Relaxed surfaces of Sc7O6N2 (Fm-3m)

Miller indices refer to the conventional cell with roughly a = 8.8 Å. A slab's termination, or an adsorbate's site, needn't be the most stable one. Unless it was free, the lattice is the bulk crystal's, which may come from another functional.

A (100) slab with Sc3O4 beyond the crystal's formula (4 N, 16 O and 17 Sc atoms), relaxed in r2SCAN:
37
Lattice="6.2627 0 0 0 6.2627 0 0 0 23.7568" pbc="T T F"
Sc 0 0 7.466
O 1.456 1.456 7.503
O 4.807 1.456 7.503
O 1.456 4.807 7.503
O 4.807 4.807 7.503
Sc 3.131 0 7.55
Sc 0 3.131 7.55
O 0 0 9.539
N 3.131 0 9.617
N 0 3.131 9.617
Sc 1.569 1.569 9.69
Sc 4.693 1.569 9.69
Sc 1.569 4.693 9.69
Sc 4.693 4.693 9.69
O 3.131 3.131 9.779
Sc 3.131 0 11.878
O 1.631 1.631 11.878
O 4.631 1.631 11.878
Sc 0 3.131 11.878
Sc 3.131 3.131 11.878
O 1.631 4.631 11.878
O 4.631 4.631 11.878
O 3.131 3.131 13.978
N 3.131 0 14.139
Sc 1.569 1.569 14.067
Sc 4.693 1.569 14.067
N 0 3.131 14.139
Sc 1.569 4.693 14.067
Sc 4.693 4.693 14.067
O 0 0 14.218
Sc 3.131 0 16.206
Sc 0 3.131 16.206
Sc 0 0 16.291
O 1.456 1.456 16.254
O 4.807 1.456 16.254
O 1.456 4.807 16.254
O 4.807 4.807 16.254

A (100) slab with Sc6O6 beyond the crystal's formula (8 N, 30 O and 34 Sc atoms), relaxed in r2SCAN:
72
Lattice="8.8568 0 0 0 8.8568 0 0 0 23.7568" pbc="T T F"
Sc 4.428 4.428 7.388
Sc 0 0 7.478
O 2.057 0 7.505
O 6.8 0 7.505
O 0 2.057 7.505
O 4.428 2.371 7.505
O 2.371 4.428 7.505
O 6.486 4.428 7.505
O 4.428 6.486 7.505
O 0 6.8 7.505
Sc 2.224 2.224 7.557
Sc 6.633 2.224 7.557
Sc 2.224 6.633 7.557
Sc 6.633 6.633 7.557
O 0 0 9.549
N 2.22 2.22 9.617
N 6.637 2.22 9.617
N 2.22 6.637 9.617
N 6.637 6.637 9.617
Sc 2.207 0 9.704
Sc 6.65 0 9.704
Sc 4.428 2.145 9.684
Sc 0 2.207 9.704
Sc 2.145 4.428 9.684
Sc 6.711 4.428 9.684
Sc 0 6.65 9.704
Sc 4.428 6.711 9.684
O 4.428 0 9.764
O 0 4.428 9.764
O 2.297 0 11.878
Sc 4.428 0 11.878
O 6.56 0 11.878
O 4.428 2.117 11.878
Sc 2.229 2.229 11.878
Sc 6.628 2.229 11.878
O 0 2.297 11.878
Sc 0 4.428 11.878
O 2.117 4.428 11.878
O 6.74 4.428 11.878
O 0 6.56 11.878
Sc 2.229 6.628 11.878
Sc 6.628 6.628 11.878
O 4.428 6.74 11.878
O 4.428 0 13.993
O 0 4.428 13.993
Sc 2.207 0 14.052
Sc 6.65 0 14.052
Sc 4.428 2.145 14.073
Sc 0 2.207 14.052
N 2.22 2.22 14.14
N 6.637 2.22 14.14
Sc 2.145 4.428 14.073
Sc 6.711 4.428 14.073
Sc 0 6.65 14.052
N 2.22 6.637 14.14
N 6.637 6.637 14.14
Sc 4.428 6.711 14.073
O 0 0 14.208
Sc 2.224 2.224 16.2
Sc 6.633 2.224 16.2
Sc 2.224 6.633 16.2
Sc 6.633 6.633 16.2
Sc 0 0 16.279
O 2.057 0 16.251
O 6.8 0 16.251
O 0 2.057 16.251
O 4.428 2.371 16.252
O 2.371 4.428 16.252
O 6.486 4.428 16.252
O 4.428 6.486 16.252
O 0 6.8 16.251
Sc 4.428 4.428 16.369

A (100) slab with Sc13O14 beyond the crystal's formula (6 N, 32 O and 34 Sc atoms), relaxed in r2SCAN:
72
Lattice="6.2627 0 0 0 12.5254 0 0 0 23.7568" pbc="T T F"
Sc 0 9.394 7.286
Sc 3.131 0.002 7.525
O 1.459 1.44 7.479
O 4.803 1.44 7.479
Sc 0 3.131 7.538
O 1.459 4.822 7.479
O 4.803 4.822 7.479
Sc 0 6.278 7.452
Sc 3.131 6.261 7.525
O 1.433 7.754 7.509
O 4.83 7.754 7.509
O 1.433 11.034 7.509
O 4.83 11.034 7.509
Sc 0 12.51 7.452
O 0 6.28 9.522
O 0 12.508 9.522
N 0 3.131 9.614
N 3.131 6.287 9.615
N 3.131 12.501 9.615
Sc 1.574 1.559 9.669
Sc 4.689 1.559 9.669
Sc 1.574 4.704 9.669
Sc 4.689 4.704 9.669
Sc 1.59 7.825 9.676
Sc 4.673 7.825 9.676
Sc 1.59 10.964 9.676
Sc 4.673 10.964 9.676
O 3.131 3.131 9.766
O 3.131 9.394 9.776
Sc 0 3.131 11.792
Sc 3.131 0 11.878
O 1.632 1.637 11.87
O 4.631 1.637 11.87
Sc 3.131 3.131 11.877
O 1.632 4.626 11.87
O 4.631 4.626 11.87
Sc 3.131 6.263 11.878
O 1.632 7.9 11.886
O 4.631 7.9 11.886
Sc 3.131 9.394 11.88
O 1.632 10.889 11.886
O 4.631 10.889 11.886
Sc 0 9.394 11.965
O 3.131 3.131 13.981
O 3.131 9.394 13.99
N 3.131 0.024 14.142
Sc 1.59 1.562 14.081
Sc 4.673 1.562 14.081
Sc 1.59 4.701 14.081
Sc 4.673 4.701 14.081
N 3.131 6.239 14.142
Sc 1.574 7.822 14.088
Sc 4.689 7.822 14.088
N 0 9.394 14.143
Sc 1.574 10.966 14.088
Sc 4.689 10.966 14.088
O 0 0.017 14.235
O 0 6.245 14.235
O 1.433 1.492 16.248
O 4.83 1.492 16.248
O 1.433 4.771 16.248
O 4.83 4.771 16.248
Sc 3.131 6.265 16.232
Sc 0 9.394 16.219
Sc 3.131 12.523 16.232
Sc 0 0.016 16.305
Sc 0 6.247 16.305
O 1.459 7.703 16.278
O 4.803 7.703 16.278
O 1.459 11.085 16.278
O 4.803 11.085 16.278
Sc 0 3.131 16.471

A (100) slab with Sc6O6 beyond the crystal's formula (8 N, 30 O and 34 Sc atoms), relaxed in r2SCAN:
72
Lattice="6.2627 0 0 0 12.5254 0 0 0 23.7568" pbc="T T F"
Sc 6.21 12.513 7.421
Sc 3.045 0.089 7.5
O 1.416 1.478 7.497
O 4.797 1.49 7.513
O 1.472 4.798 7.507
O 4.812 4.806 7.502
Sc 0.017 6.242 7.483
O 1.494 7.696 7.493
O 4.846 7.704 7.491
Sc 0.103 9.343 7.496
O 1.457 11.106 7.497
Sc 6.246 3.114 7.559
Sc 3.15 6.25 7.555
O 0.012 6.258 9.543
N 3.122 0.004 9.611
O 6.258 0.012 9.551
N 6.257 3.131 9.626
N 3.142 6.261 9.618
N 0.008 9.398 9.604
Sc 4.687 1.549 9.68
Sc 1.548 1.558 9.69
Sc 1.575 4.686 9.694
Sc 4.697 4.69 9.704
Sc 1.58 7.834 9.692
Sc 4.706 7.847 9.674
Sc 1.556 10.972 9.663
Sc 4.699 10.967 9.714
O 3.129 3.132 9.786
O 3.139 9.4 9.775
Sc 3.131 0 11.878
O 1.626 1.631 11.882
O 4.623 1.632 11.886
Sc 3.129 3.123 11.882
Sc 6.255 3.128 11.888
O 1.629 4.626 11.887
O 4.626 4.632 11.878
Sc 3.131 6.263 11.878
O 1.637 7.893 11.878
O 4.634 7.899 11.87
Sc 0.008 9.397 11.869
Sc 3.134 9.403 11.874
O 1.64 10.893 11.871
O 4.637 10.895 11.875
Sc 1.564 1.558 14.043
O 3.124 3.126 13.982
O 3.134 9.394 13.971
Sc 4.707 1.554 14.094
Sc 1.556 4.679 14.083
Sc 4.683 4.691 14.065
N 3.12 6.264 14.139
Sc 1.565 7.835 14.053
Sc 4.688 7.839 14.063
N 0.006 9.394 14.131
Sc 1.576 10.977 14.077
Sc 4.715 10.968 14.067
N 3.14 12.521 14.146
N 6.255 3.128 14.153
O 6.251 6.267 14.213
O 0.005 12.514 14.206
Sc 3.113 6.275 16.202
O 4.791 7.727 16.25
Sc 0.017 9.411 16.198
O 1.466 11.035 16.244
Sc 0.053 0.013 16.336
O 4.806 1.42 16.26
Sc 6.16 3.183 16.261
O 1.417 4.822 16.266
O 4.769 4.83 16.263
Sc 6.246 6.283 16.274
O 1.451 7.72 16.254
O 4.847 11.047 16.26
Sc 3.218 12.437 16.257

A (100) slab with Sc6O4 beyond the crystal's formula (8 N, 28 O and 34 Sc atoms), relaxed in r2SCAN:
70
Lattice="6.2627 0 0 0 12.5254 0 0 0 23.7568" pbc="T T F"
Sc 0 0.002 7.422
Sc 3.131 0.265 7.466
O 1.432 1.5 7.511
O 4.831 1.5 7.511
O 1.466 4.782 7.512
O 4.797 4.782 7.512
Sc 0 6.212 7.493
O 1.458 7.673 7.488
O 4.804 7.673 7.488
Sc 0 9.258 7.452
Sc 0 3.126 7.575
Sc 3.131 6.227 7.557
O 0 6.246 9.548
O 0 0.017 9.551
N 3.131 0.013 9.599
N 0 3.127 9.646
N 3.131 6.25 9.622
N 0 9.378 9.59
Sc 1.553 1.548 9.713
Sc 4.71 1.548 9.713
Sc 1.572 4.678 9.714
Sc 4.691 4.678 9.714
Sc 1.568 7.834 9.678
Sc 4.695 7.834 9.678
Sc 1.557 10.966 9.654
Sc 4.706 10.966 9.654
O 3.131 3.125 9.802
O 3.131 9.392 9.762
Sc 0 9.4 11.844
Sc 3.131 0 11.878
O 1.632 1.628 11.904
O 4.631 1.628 11.904
Sc 0 3.125 11.913
Sc 3.131 3.115 11.901
O 1.636 4.629 11.892
O 4.627 4.629 11.892
Sc 3.131 6.263 11.878
O 1.636 7.896 11.865
O 4.627 7.896 11.865
Sc 3.131 9.41 11.856
O 1.632 10.897 11.853
O 4.631 10.897 11.853
O 3.131 3.133 13.995
Sc 1.572 7.848 14.043
Sc 4.691 7.848 14.043
O 3.131 9.4 13.955
Sc 1.553 10.977 14.044
Sc 4.71 10.977 14.044
Sc 1.557 1.56 14.103
Sc 4.706 1.56 14.103
Sc 1.568 4.691 14.079
Sc 4.695 4.691 14.079
N 3.131 6.275 14.135
N 0 9.398 14.111
N 0 3.148 14.167
O 0 6.279 14.208
O 0 12.508 14.206
N 3.131 12.513 14.158
Sc 3.131 6.299 16.2
O 1.466 7.743 16.244
O 4.797 7.743 16.244
Sc 0 9.4 16.181
O 1.432 11.026 16.246
O 4.831 11.026 16.246
Sc 0 3.268 16.305
O 1.458 4.853 16.269
O 4.804 4.853 16.269
Sc 0 6.313 16.264
Sc 3.131 12.26 16.291
Sc 0 12.523 16.335

A (100) slab with Sc3O2 beyond the crystal's formula (4 N, 14 O and 17 Sc atoms), relaxed in r2SCAN:
35
Lattice="6.2627 0 0 0 6.2627 0 0 0 23.7568" pbc="T T F"
Sc 0 0 7.423
O 1.457 1.457 7.508
O 4.806 1.457 7.508
O 1.457 4.806 7.508
O 4.806 4.806 7.508
Sc 3.131 0 7.564
Sc 0 3.131 7.564
N 3.131 0 9.621
N 0 3.131 9.621
Sc 1.604 1.604 9.693
Sc 4.658 1.604 9.693
Sc 1.604 4.658 9.693
Sc 4.658 4.658 9.693
O 3.131 3.131 9.754
Sc 3.131 0 11.878
O 1.629 1.629 11.878
O 4.634 1.629 11.878
Sc 0 3.131 11.878
Sc 3.131 3.131 11.878
O 1.629 4.634 11.878
O 4.634 4.634 11.878
O 3.131 3.131 14.003
N 3.131 0 14.136
Sc 1.604 1.604 14.064
Sc 4.658 1.604 14.064
N 0 3.131 14.136
Sc 1.604 4.658 14.064
Sc 4.658 4.658 14.064
Sc 3.131 0 16.193
O 1.457 1.457 16.249
O 4.806 1.457 16.249
Sc 0 3.131 16.193
O 1.457 4.806 16.249
O 4.806 4.806 16.249
Sc 0 0 16.334
